Relaxed point defects in Zr6N5 (C2/m)

Each is one defect in a periodic cell, named by the atoms that it adds and removes. Nearby atoms may have rearranged, and its site needn't be the most stable one. Unless it was free, the lattice is the bulk crystal's, which may come from another functional.

One interstitial H atom (HN20Zr24), relaxed in r2SCAN with the lattice free:
45
Lattice="-4.7055 4.8671 5.2942 -9.411 0 10.5884 11.2797 -9.7343 -0.0121" pbc="T T T"
Zr 9.418 -8.051 1.333
Zr 6.588 -6.537 1.323
N 7.51 -8.129 2.636
N 1.879 -1.625 2.634
N -0.963 -0.001 2.631
Zr 5.694 -4.868 3.916
Zr 2.786 -3.189 3.946
Zr -2.757 -0.001 3.925
Zr -0.024 -1.67 3.958
N 6.569 -6.476 5.281
N 0.929 -3.281 5.287
N -1.903 -1.61 5.292
H 0.929 -0.001 5.287
N -1.903 1.608 5.292
Zr 4.712 -6.553 6.627
Zr -0.928 -3.189 6.629
Zr -3.749 -1.686 6.635
Zr -0.989 -0.001 6.638
Zr -3.749 1.683 6.635
Zr 1.804 -4.868 6.651
N 2.805 -6.475 7.931
N -0.016 -4.868 7.938
N -2.827 -3.244 7.928
N -0.021 -1.625 7.94
N -2.831 -0.001 7.931
N -5.652 1.605 7.938
Zr 0.902 -6.553 9.234
Zr -1.858 -4.868 9.23
Zr 0.902 -3.184 9.234
Zr -1.92 -1.68 9.24
Zr -4.651 -0.001 9.218
Zr -7.56 1.683 9.242
N 1.863 -8.128 10.575
N -0.944 -6.477 10.577
N -0.944 -3.26 10.577
N -3.776 -1.588 10.582
Zr -0.09 -4.868 11.944
Zr -2.823 -3.2 11.911
Zr -5.633 -1.68 11.923
Zr -8.541 -0.001 11.953
N -1.884 -4.868 13.238
N -4.726 -3.244 13.235
N -10.358 3.259 13.232
Zr -9.435 1.667 14.546
Zr -12.265 3.181 14.536
